Relaxed structures from a DFT study of an O vacancy near the interface of amorphous Al2O3 on amorphous InGa3Zn2O8

They can include metastable forms and reference structures, such as a clean host or a free molecule. Learned potentials proposed many of the starting structures, and made any amorphous part.

A periodic cell (Al52Ga30In10O157Zn20, charge +1, net moment 1 μB), relaxed in HSE06:
269
Lattice="11 0 0 0 11 0 0 0 25.3497" pbc="T T T"
O 7.864 9.328 0.227
Ga 8.357 4.046 0.296
O 0.291 9.897 0.287
In 2.536 3.894 0.415
Zn 7.524 0.267 0.618
Zn 3.601 0.699 0.704
O 5.605 7.144 0.714
Ga 9.589 9.082 0.938
Ga 5.53 5.211 0.957
Ga 3.437 7.319 0.986
O 3.678 5.451 1.148
O 8.971 5.573 1.132
O 5.819 3.186 1.186
O 1.522 7.729 1.198
In 0.016 6.21 1.278
O 9.004 2.914 1.582
O 2.984 2.312 1.685
Zn 10.951 2.893 1.681
O 3.293 10.122 1.739
O 0.355 1.012 1.75
Zn 1.455 9.68 1.904
O 6.295 0.349 2.143
O 8.998 10.55 2.119
O 0.767 4.492 2.344
O 9.898 7.815 2.346
Ga 6.068 2.085 2.6
O 3.95 7.824 2.736
O 6.013 5.501 2.779
Zn 8.333 6.434 2.802
Ga 10.293 0.383 3.144
O 7.255 8.017 3.058
Zn 8.723 3.644 3.318
Ga 5.631 7.283 3.284
Ga 3.875 9.89 3.446
In 7.306 10.023 3.44
Ga 2.85 2.031 3.47
O 0.397 9.858 3.601
O 4.683 2.538 3.849
O 7.307 2.42 3.916
Zn 4.802 4.572 3.908
O 0.979 6.744 3.872
Ga 10.746 8.098 3.974
O 2.895 0.367 4.132
Ga 1.295 4.837 4.081
O 10.018 1.869 4.26
O 8.719 5.241 4.301
Zn 2.837 7.146 4.286
O 5.448 9.784 4.373
O 1.782 2.973 4.579
O 3.134 5.223 4.659
O 8.666 10.679 4.917
O 2.989 8.927 5
O 5.17 7.231 5.113
Zn 1.639 10.349 5.123
Ga 8.327 1.516 5.206
Ga 5.496 2.448 5.56
O 5.933 4.249 5.609
O 10.078 8.037 5.647
O 0.557 4.725 5.819
Zn 10.712 2.945 5.871
Ga 4.652 8.863 5.939
O 6.672 1.161 6.114
In 7.825 4.996 6.206
Zn 4.84 5.871 6.377
O 8.772 2.87 6.473
In 2.461 3.874 6.521
Zn 10.79 6.353 6.615
O 4.059 2.44 6.729
In 9.138 9.584 6.69
O 0.649 10.315 6.72
O 4.566 10.453 6.97
O 7.124 9.182 7.219
Ga 6.334 10.821 7.379
O 0.97 2.512 7.45
O 9.217 5.731 7.454
O 1.357 7.081 7.528
O 6.344 6.023 7.613
O 3.674 5.092 7.707
O 4.266 8.059 7.735
Zn 1.518 0.657 7.764
Ga 0.899 8.782 7.811
O 8.88 0.282 8.054
Ga 4.457 1.923 8.44
In 8.049 2.234 8.447
O 10.143 8.898 8.467
Ga 3.895 9.786 8.637
O 6.139 1.172 8.689
Zn 2.961 6.731 8.663
In 6.211 7.822 8.755
O 3.164 0.734 8.876
Ga 5.465 4.834 8.903
O 7.14 4.005 9.036
O 2.097 9.481 8.973
Ga 0.387 2.778 9.231
Zn 8.801 5.171 9.231
O 9.652 3.236 9.488
O 4.513 3.3 9.643
O 5.505 9.7 9.61
O 0.286 0.898 9.69
O 1.666 3.979 9.806
Ga 9.618 10.969 9.757
O 4.881 6.307 9.899
O 7.836 7.262 9.918
Ga 9.534 7.928 9.897
O 10.193 6.284 10.279
Zn 1.955 0.049 10.36
O 8.23 1.025 10.539
Zn 6.298 0.258 10.557
O 2.319 6.944 10.724
Ga 3.114 3.351 10.824
O 9.803 9.503 10.959
In 0.842 5.47 11.117
O 2.991 9.852 11.417
O 2.454 1.777 11.541
In 9.122 2.644 11.603
Ga 4.318 6.441 11.675
Zn 7.744 6.359 11.725
O 10.985 3.588 11.879
O 5.321 1.075 12.039
O 3.549 4.69 12.028
Ga 2.22 8.345 12.001
O 8.203 4.511 12.107
O 5.989 7.002 12.317
Zn 3.682 0.217 12.579
O 10.289 1.186 12.801
Ga 1.082 1.574 12.812
Ga 9.81 9.124 12.797
O 8.432 7.907 12.903
O 0.609 8.356 13.02
O 3.483 7.471 13.059
O 0.67 5.668 13.23
Ga 6.177 1.93 13.377
Ga 6.668 8.279 13.505
O 1.948 0.116 13.565
O 8.019 2.18 13.585
Al 0.057 4.084 13.571
O 6.006 3.73 13.692
Al 7.845 4.159 13.802
Zn 4.158 4.255 13.764
O 6.559 10.083 13.771
O 1.262 2.898 14.048
Al 0.705 7.044 14.273
O 9.66 10.119 14.354
Ga 9.424 1.065 14.536
O 9.583 4.075 14.525
O 7.511 5.643 14.77
Al 3.787 7.496 14.874
O 5.433 1.374 15.04
O 4.273 5.69 15.142
O 5.758 7.647 15.062
O 3.298 9.309 15.115
O 10.277 7.292 15.246
Al 1.932 10.473 15.183
O 2.106 6.763 15.273
Al 6.445 10.903 15.288
O 3.265 3.432 15.49
Al 5.979 5.716 15.711
Al 9.921 9.004 15.74
Al 1.442 2.541 15.817
Al 8.705 6.514 15.833
O 7.998 0.606 15.892
O 10.495 2.003 15.856
Al 2.595 5.137 15.9
O 2.188 0.962 16.089
Al 4.713 2.624 16.137
O 0.894 4.314 16.125
O 8.284 8.314 16.089
O 0.584 9.662 16.084
Al 10.107 3.808 16.306
O 5.881 3.969 16.546
O 5.71 9.859 16.475
Al 6.573 8.274 16.699
Al 4.044 9.416 16.72
O 9.163 5.196 16.887
O 4.117 7.709 17.028
O 6.762 6.492 17.119
Al 7.982 1.161 17.564
O 4.257 1.833 17.608
O 2.798 5.321 17.643
O 2.86 10.168 17.676
O 1.52 2.595 17.85
Al 1.091 9.58 17.842
Al 2.631 0.989 17.946
Al 6.785 3.745 18.036
O 9.992 3.299 18.109
Al 2.983 7.011 18.167
O 1.465 7.883 18.204
O 6.511 0.57 18.286
Al 1.459 4.368 18.352
O 6.907 8.597 18.442
O 10.335 9.088 18.357
O 9.368 0.721 18.524
O 0.921 0.242 18.602
Al 10.891 1.822 18.555
O 0.233 5.595 18.628
Al 9.498 5.004 18.822
Al 7.342 6.844 18.833
O 9.092 6.839 18.987
Al 10.837 7.365 18.962
O 7.619 4.827 19.101
Al 5.095 1.597 19.199
O 5.752 3.288 19.429
Al 6.453 10.1 19.358
Al 9.481 10.184 19.457
O 3.414 0.905 19.707
O 3.546 6.834 19.815
O 4.853 9.436 19.801
O 6.033 6.485 20.006
O 2.056 4.226 20.088
O 0.488 1.939 20.265
O 7.955 10.039 20.314
Al 0.985 0.18 20.491
Al 6.151 4.785 20.507
O 5.885 0.8 20.585
O 9.847 4.708 20.624
O 2.061 9.705 20.566
O 0.229 7.449 20.696
Al 5.004 7.838 20.678
Al 3.701 10.413 20.706
Al 3.043 5.511 20.85
O 10.435 10.408 20.878
Al 1.405 3.029 21.238
O 4.48 4.601 21.4
Al 0.103 5.79 21.507
Al 1.752 8.13 21.554
O 6.325 8.4 21.753
Al 6.812 1.494 21.863
O 1.866 6.236 21.933
O 3.632 8.233 21.896
O 8.396 2.337 22.047
O 7.234 4.884 21.998
Al 7.625 9.477 21.972
Al 8.935 4.277 22.077
O 1.105 0.429 22.275
O 2.781 2.476 22.27
O 0.486 3.984 22.375
O 3.966 10.926 22.462
Al 4.244 3.395 22.679
Al 10.684 10.216 22.655
O 5.758 2.513 22.842
O 9.825 5.962 22.789
O 9.161 9.056 22.782
O 6.975 10.963 22.82
O 0.873 8.844 23.049
Al 2.565 0.855 23.052
Al 6.623 5.777 23.424
O 5.026 6.334 23.427
Al 4.262 7.867 23.482
Al 9.321 7.45 23.571
Al 5.355 10.716 23.577
Al 8.92 1.861 23.689
O 10.11 0.574 23.953
O 9.361 3.661 23.971
O 7.642 7.092 24.041
Al 0.145 4.014 24.065
O 5.39 9.087 24.218
O 4.13 3.482 24.432
O 2.932 7.976 24.629
O 2.18 0.562 24.704
O 7.593 1.886 24.846
Al 5.793 2.581 24.763
O 6.728 4.597 24.818
Al 1.122 8.389 24.789
O 5.152 0.865 24.886
O 0.989 5.195 25.014
O 10.353 7.694 24.993
O 0.616 2.633 25.073
Al 6.644 8.162 25.085
Al 0.497 0.762 25.27

A periodic cell (Al52Ga30In10O157Zn20), relaxed in HSE06:
269
Lattice="11 0 0 0 11 0 0 0 25.3497" pbc="T T T"
Ga 8.355 3.938 0.213
O 7.85 9.353 0.221
O 0.261 9.891 0.267
In 2.515 3.896 0.394
Zn 7.509 0.295 0.69
Zn 3.565 0.687 0.667
O 5.595 7.188 0.7
Ga 5.527 5.236 0.94
Ga 9.568 9.079 0.922
Ga 3.424 7.33 0.975
O 3.67 5.462 1.113
O 8.927 5.494 1.138
O 5.77 3.186 1.192
In 10.96 6.184 1.228
O 1.497 7.709 1.169
O 8.972 2.865 1.59
Zn 10.921 2.879 1.65
O 0.321 0.989 1.722
O 2.949 2.309 1.672
O 3.262 10.13 1.745
Zn 1.422 9.685 1.878
O 8.966 10.536 2.137
O 6.269 0.358 2.194
O 0.72 4.487 2.345
O 9.866 7.798 2.327
Ga 6.038 2.103 2.611
O 3.916 7.823 2.741
O 5.976 5.519 2.775
Zn 8.29 6.423 2.76
Ga 10.275 0.385 3.124
O 7.232 8.009 3.094
Zn 8.675 3.689 3.264
Ga 5.598 7.296 3.304
Ga 2.817 2.032 3.458
Ga 3.836 9.895 3.453
In 7.276 10.014 3.471
O 0.364 9.844 3.588
O 7.278 2.458 3.929
O 4.646 2.552 3.856
Zn 4.766 4.588 3.903
O 0.942 6.742 3.897
Ga 10.701 8.087 3.963
O 2.857 0.372 4.141
Ga 1.252 4.833 4.077
O 10.006 1.835 4.278
O 8.687 5.252 4.296
Zn 2.799 7.147 4.288
O 5.406 9.766 4.383
O 1.752 2.97 4.579
O 3.095 5.221 4.66
O 8.612 10.681 4.948
O 2.945 8.929 5.011
O 5.123 7.227 5.133
Zn 1.585 10.347 5.115
Ga 8.304 1.529 5.199
Ga 5.473 2.47 5.561
O 5.904 4.274 5.616
O 10.04 8.042 5.647
O 0.523 4.714 5.825
Zn 10.706 2.917 5.863
Ga 4.601 8.858 5.955
O 6.64 1.174 6.107
In 7.81 4.988 6.2
Zn 4.811 5.875 6.411
O 8.753 2.87 6.483
In 2.437 3.88 6.522
Zn 10.754 6.351 6.601
O 4.047 2.46 6.744
In 9.123 9.597 6.707
O 0.594 10.315 6.716
O 4.541 10.45 6.98
O 7.106 9.196 7.242
Ga 6.309 10.834 7.365
O 0.963 2.494 7.456
O 9.184 5.736 7.463
O 1.311 7.085 7.527
O 3.628 5.108 7.73
O 6.314 6.027 7.651
Zn 1.508 0.627 7.784
O 4.23 8.059 7.767
Ga 0.858 8.783 7.813
O 8.883 0.29 8.073
Ga 4.451 1.937 8.453
In 8.053 2.232 8.471
O 10.115 8.915 8.513
O 6.134 1.175 8.693
Zn 2.896 6.725 8.704
Ga 3.875 9.795 8.655
In 6.19 7.838 8.776
O 3.164 0.747 8.896
Ga 5.455 4.846 8.941
O 2.06 9.534 8.932
O 7.129 4.002 9.059
Ga 0.382 2.766 9.234
Zn 8.784 5.154 9.239
O 9.653 3.23 9.519
O 5.479 9.706 9.634
O 0.281 0.894 9.708
O 4.5 3.314 9.657
O 1.64 3.979 9.831
Ga 9.626 10.942 9.771
O 4.861 6.313 9.954
O 7.799 7.324 9.967
Ga 9.51 7.946 9.956
O 10.097 6.267 10.34
Zn 1.948 0.054 10.383
Zn 6.309 0.251 10.562
O 8.239 1.005 10.559
O 2.149 6.953 10.674
Ga 3.098 3.365 10.841
O 9.834 9.506 11.019
In 0.769 5.451 11.151
O 2.965 9.808 11.398
O 2.464 1.773 11.547
In 9.15 2.591 11.658
Zn 7.846 6.345 11.763
Ga 4.442 6.395 11.757
O 0.011 3.543 11.933
Ga 2.197 8.29 11.988
O 5.345 1.036 12.066
O 8.257 4.482 12.131
O 3.574 4.684 12.053
O 6.083 6.956 12.391
Zn 3.712 0.159 12.554
Ga 1.114 1.553 12.843
O 10.323 1.136 12.873
O 8.503 7.897 12.942
Ga 9.864 9.139 12.884
O 3.518 7.456 13.016
O 0.625 8.326 13.086
O 0.622 5.662 13.276
Ga 6.209 1.891 13.406
O 2.002 0.09 13.552
O 8.05 2.149 13.608
Al 0.095 4.051 13.626
Ga 6.754 8.27 13.558
O 6.031 3.703 13.66
Al 7.872 4.127 13.817
Zn 4.172 4.185 13.785
O 6.607 10.072 13.806
O 1.334 2.881 14.071
Al 0.668 7.024 14.353
O 9.729 10.063 14.477
Ga 9.459 0.991 14.626
O 9.615 4.012 14.566
O 7.551 5.641 14.75
Al 3.796 7.488 14.849
O 5.514 1.384 15.098
O 4.28 5.694 15.095
O 5.787 7.633 15.083
O 3.393 9.288 15.103
Al 2.038 10.46 15.17
O 2.126 6.758 15.267
Al 6.513 10.893 15.333
O 10.305 7.212 15.449
O 3.342 3.433 15.534
Al 5.984 5.763 15.66
Al 1.566 2.523 15.839
O 8.06 0.539 15.937
O 10.587 1.949 15.916
Al 2.631 5.139 15.912
Al 8.655 6.492 15.925
Al 9.982 8.984 15.962
O 0.716 9.629 16.047
O 2.337 0.951 16.057
O 0.919 4.297 16.11
O 8.294 8.311 16.087
Al 4.852 2.689 16.193
Al 10.162 3.706 16.317
O 5.971 4.077 16.488
O 5.764 9.842 16.507
Al 6.629 8.278 16.731
Al 4.111 9.368 16.737
O 8.952 4.952 16.901
O 4.125 7.657 17.024
O 6.87 6.478 17.078
Al 7.453 3.889 17.493
Al 7.972 1.329 17.568
O 2.944 10.187 17.646
O 4.394 1.936 17.679
O 2.74 5.308 17.653
O 1.647 2.547 17.805
Al 1.199 9.604 17.784
Al 2.765 1.013 17.935
O 10.284 9.104 18.115
O 10.357 3.426 18.183
Al 2.973 6.99 18.169
O 1.489 7.932 18.223
Al 1.324 4.335 18.298
O 6.585 0.538 18.368
O 9.43 0.808 18.477
Al 10.995 1.786 18.518
O 0.198 5.689 18.535
O 6.91 8.524 18.476
O 0.975 0.202 18.578
Al 9.542 5.013 18.926
Al 7.319 6.785 18.856
O 9.079 6.816 18.939
Al 10.839 7.401 18.913
O 7.572 4.747 19.063
Al 5.224 1.51 19.226
Al 9.534 10.245 19.334
Al 6.458 10.023 19.418
O 3.484 0.906 19.677
O 4.793 9.337 19.657
O 3.547 6.804 19.802
O 6.045 6.42 20.05
O 6.034 2.889 20.139
O 1.957 4.253 20.061
O 0.552 1.891 20.238
O 8.053 10.061 20.235
Al 1.059 0.145 20.468
Al 6.225 4.685 20.509
O 0.256 7.464 20.64
Al 4.998 7.814 20.633
O 2.164 9.725 20.58
O 5.796 0.443 20.664
O 9.847 4.708 20.66
Al 3.847 10.436 20.69
Al 3.018 5.489 20.824
O 10.517 10.319 20.766
Al 1.379 3.031 21.226
O 4.444 4.59 21.387
Al 6.649 1.807 21.488
Al 0.117 5.816 21.519
Al 1.798 8.136 21.517
O 6.339 8.574 21.593
O 1.872 6.25 21.921
O 3.668 8.215 21.876
Al 7.689 9.564 21.894
O 8.323 2.342 21.977
O 7.255 4.875 22.022
Al 8.941 4.213 22.136
O 2.75 2.446 22.245
O 1.082 0.392 22.264
O 0.479 3.981 22.376
O 3.978 10.924 22.489
Al 4.205 3.372 22.65
Al 10.701 10.17 22.579
O 9.177 9.05 22.718
O 5.693 2.438 22.848
O 9.857 6.032 22.755
O 7.189 0.088 22.86
Al 2.547 0.821 23.035
O 0.883 8.812 23.022
Al 6.635 5.77 23.429
O 5.07 6.407 23.411
Al 8.511 1.352 23.462
Al 9.318 7.468 23.541
Al 4.278 7.926 23.473
Al 5.449 10.815 23.513
O 10.016 0.473 23.864
O 9.307 3.779 23.934
O 7.645 7.109 24.023
Al 0.073 3.968 24.053
O 5.453 9.151 24.13
O 4.093 3.476 24.409
O 2.949 8.03 24.629
O 2.132 0.555 24.688
Al 5.752 2.587 24.765
O 6.679 4.589 24.82
Al 1.113 8.387 24.768
O 5.16 0.858 24.906
O 7.57 1.905 24.864
O 0.955 5.147 25.003
O 10.328 7.699 24.983
Al 6.639 8.189 25.044
O 0.546 2.595 25.056
Al 0.421 0.751 25.21

A periodic cell (Al52Ga30In10O158Zn20), relaxed in r2SCAN:
270
Lattice="11 0 0 0 11 0 0 0 25.3497" pbc="T T T"
O 7.854 9.366 0.225
Ga 8.329 3.904 0.282
O 0.279 9.906 0.287
In 2.513 3.897 0.436
Zn 7.498 0.297 0.644
Zn 3.609 0.666 0.684
O 5.607 7.197 0.747
Ga 9.577 9.091 0.93
Ga 5.534 5.24 0.958
Ga 3.43 7.344 1.005
O 8.946 5.472 1.136
O 5.805 3.195 1.207
O 3.677 5.47 1.153
In 10.981 6.193 1.248
O 1.507 7.727 1.197
O 8.994 2.828 1.636
O 3 2.284 1.677
Zn 10.938 2.869 1.714
O 3.287 10.092 1.729
O 0.364 0.988 1.776
Zn 1.436 9.694 1.909
O 8.981 10.547 2.132
O 6.27 0.345 2.171
O 0.793 4.47 2.323
O 9.86 7.787 2.326
Ga 6.04 2.087 2.618
O 6.003 5.503 2.799
Zn 8.296 6.384 2.773
O 3.919 7.811 2.786
O 7.26 7.985 3.115
Ga 10.278 0.37 3.162
Zn 8.711 3.638 3.325
Ga 5.616 7.284 3.328
Ga 2.824 2.002 3.458
Ga 3.846 9.852 3.452
In 7.288 10.008 3.457
O 0.372 9.824 3.604
O 4.649 2.532 3.865
Zn 4.775 4.568 3.909
O 0.948 6.715 3.879
O 7.272 2.429 3.955
Ga 10.702 8.064 3.963
O 2.86 0.335 4.131
Ga 1.268 4.809 4.08
O 10 1.859 4.281
O 8.716 5.227 4.315
Zn 2.793 7.132 4.338
O 5.42 9.759 4.39
O 1.752 2.942 4.574
O 3.107 5.204 4.68
O 8.662 10.669 4.927
O 2.952 8.911 5.047
Zn 1.598 10.34 5.133
Ga 8.307 1.503 5.228
O 5.151 7.215 5.161
Ga 5.494 2.438 5.564
O 5.902 4.252 5.624
O 10.027 7.985 5.639
O 0.521 4.689 5.825
Zn 10.704 2.899 5.871
Ga 4.626 8.849 5.978
O 6.652 1.132 6.131
In 7.806 4.982 6.228
Zn 4.797 5.852 6.411
O 8.76 2.85 6.509
In 2.442 3.851 6.53
Zn 10.748 6.317 6.597
O 4.048 2.426 6.733
In 9.12 9.56 6.698
O 0.54 10.286 6.689
O 4.541 10.44 6.998
O 7.085 9.149 7.206
O 0.958 2.443 7.441
Ga 6.316 10.8 7.414
O 9.198 5.718 7.499
O 1.349 7.042 7.456
O 6.311 6.005 7.648
O 3.638 5.082 7.748
Zn 1.501 0.566 7.769
O 4.215 8.039 7.795
Ga 0.854 8.729 7.763
O 8.839 0.236 8.093
Ga 4.439 1.914 8.449
In 8.04 2.213 8.495
O 10.118 8.825 8.471
O 6.123 1.169 8.712
Zn 2.884 6.695 8.71
Ga 3.859 9.778 8.677
In 6.183 7.814 8.78
O 3.146 0.731 8.893
Ga 5.447 4.823 8.943
O 2.021 9.534 8.886
O 7.129 3.996 9.078
Ga 0.375 2.73 9.212
Zn 8.78 5.125 9.271
O 9.658 3.219 9.542
O 5.502 9.708 9.617
O 0.249 0.866 9.709
O 4.501 3.29 9.662
O 1.617 3.948 9.825
Ga 9.586 10.932 9.8
Ga 9.515 7.897 9.929
O 4.864 6.292 9.966
O 7.79 7.307 9.979
Zn 1.912 0.037 10.366
O 10.073 6.222 10.387
Zn 6.299 0.243 10.573
O 8.21 1.009 10.572
O 2.113 6.918 10.619
Ga 3.085 3.337 10.826
O 9.803 9.471 10.991
In 0.754 5.385 11.201
O 3.012 9.793 11.301
O 2.452 1.735 11.504
In 9.167 2.595 11.682
Zn 7.857 6.306 11.741
Ga 4.446 6.358 11.768
Ga 2.207 8.287 11.888
O 3.539 4.664 12.044
O 5.317 1.022 12.06
O 0.008 3.528 12.071
O 8.202 4.452 12.133
O 6.09 6.898 12.412
Zn 3.678 0.155 12.52
O 10.293 1.039 12.807
Ga 1.068 1.534 12.776
Ga 9.866 9.111 12.849
O 3.506 7.473 12.973
O 8.518 7.835 12.967
O 0.644 8.335 12.989
O 0.68 5.649 13.301
Ga 6.192 1.857 13.408
O 1.971 0.039 13.487
Ga 6.756 8.236 13.54
O 8.038 2.103 13.62
O 5.995 3.669 13.67
Al 0.172 4.062 13.849
Zn 4.112 4.118 13.771
Al 7.835 4.088 13.825
O 6.585 10.032 13.776
O 1.389 2.777 14.033
Al 0.731 7.073 14.277
O 9.727 10.018 14.444
Ga 9.457 0.935 14.578
O 9.546 4.022 14.585
O 7.512 5.605 14.787
Al 3.769 7.509 14.814
O 4.219 5.705 15.006
O 5.533 1.355 15.121
O 5.788 7.612 15.092
O 3.412 9.31 15.092
Al 2.042 10.474 15.132
O 2.12 6.829 15.278
O 10.362 7.286 15.332
Al 6.499 10.838 15.315
O 3.326 3.432 15.518
Al 5.893 5.787 15.62
Al 8.801 6.493 15.717
Al 1.524 2.512 15.81
O 0.855 4.301 15.848
O 8.091 0.37 15.912
O 10.577 1.906 15.874
Al 2.559 5.143 15.852
O 2.345 0.952 16.039
Al 9.984 8.998 15.955
O 0.72 9.658 16.036
O 8.299 8.213 16.087
Al 4.83 2.695 16.171
Al 9.863 3.568 16.37
O 5.862 4.124 16.476
O 5.782 9.801 16.522
Al 6.631 8.209 16.74
Al 4.114 9.361 16.741
O 8.166 2.875 16.945
O 9.052 5.188 16.926
O 4.111 7.647 17.018
O 6.74 6.367 17.177
Al 7.381 4.423 17.359
Al 8.049 1.215 17.475
O 2.656 5.306 17.6
O 4.401 1.955 17.674
O 2.967 10.205 17.655
O 1.639 2.581 17.759
Al 1.215 9.634 17.769
Al 2.773 1.036 17.916
O 10.271 9.131 18.104
O 10.419 3.484 18.186
Al 2.941 6.978 18.15
O 1.486 7.971 18.245
O 6.626 0.623 18.33
Al 1.286 4.346 18.346
O 9.454 0.83 18.48
Al 0.017 1.814 18.523
O 6.934 8.535 18.467
O 0.99 0.226 18.573
O 0.219 5.748 18.58
Al 9.561 5.074 18.93
Al 7.333 6.832 18.937
Al 10.838 7.451 18.959
O 7.609 4.769 19.083
O 9.082 6.874 19.076
Al 5.231 1.571 19.229
Al 9.538 10.262 19.348
Al 6.457 10.062 19.374
O 4.803 9.337 19.641
O 3.461 0.959 19.675
O 3.54 6.794 19.78
O 1.973 4.251 20.074
O 6.04 6.417 20.084
O 0.562 1.911 20.239
O 6.076 2.877 20.183
O 8.04 10.098 20.227
Al 1.086 0.162 20.47
Al 6.238 4.672 20.532
O 5.752 0.434 20.601
Al 4.997 7.823 20.634
O 2.2 9.752 20.598
O 9.886 4.736 20.661
O 0.26 7.507 20.691
Al 3.889 10.492 20.667
Al 3.028 5.498 20.833
O 10.533 10.338 20.77
Al 1.399 3.031 21.246
O 4.456 4.603 21.399
Al 0.127 5.84 21.544
Al 1.815 8.166 21.538
Al 6.683 1.712 21.561
O 6.353 8.554 21.606
O 1.877 6.249 21.939
O 3.678 8.182 21.889
Al 7.671 9.604 21.902
O 8.363 2.381 21.955
O 7.28 4.898 22.036
Al 8.96 4.236 22.103
O 1.089 0.427 22.271
O 2.771 2.458 22.266
O 0.48 3.965 22.396
O 3.99 10.93 22.491
Al 10.701 10.21 22.595
Al 4.222 3.394 22.672
O 9.174 9.085 22.736
O 7.096 0.13 22.775
O 9.852 5.989 22.812
O 5.714 2.47 22.866
Al 2.564 0.827 23.047
O 0.895 8.85 23.04
Al 6.65 5.779 23.444
O 5.069 6.382 23.468
Al 9.319 7.482 23.549
Al 4.282 7.906 23.49
Al 5.452 10.801 23.525
Al 8.757 1.727 23.569
O 10.068 0.56 23.913
O 9.331 3.605 23.942
O 7.652 7.12 24.044
Al 0.105 3.971 24.078
O 5.449 9.139 24.151
O 4.104 3.488 24.438
O 2.951 8.023 24.643
O 2.165 0.556 24.707
Al 5.757 2.593 24.77
O 6.708 4.597 24.832
Al 1.125 8.404 24.784
O 5.193 0.854 24.922
O 7.582 1.947 24.89
O 0.961 5.185 24.997
O 10.338 7.713 24.988
O 0.596 2.618 25.11
Al 6.642 8.194 25.071
Al 0.467 0.761 25.257
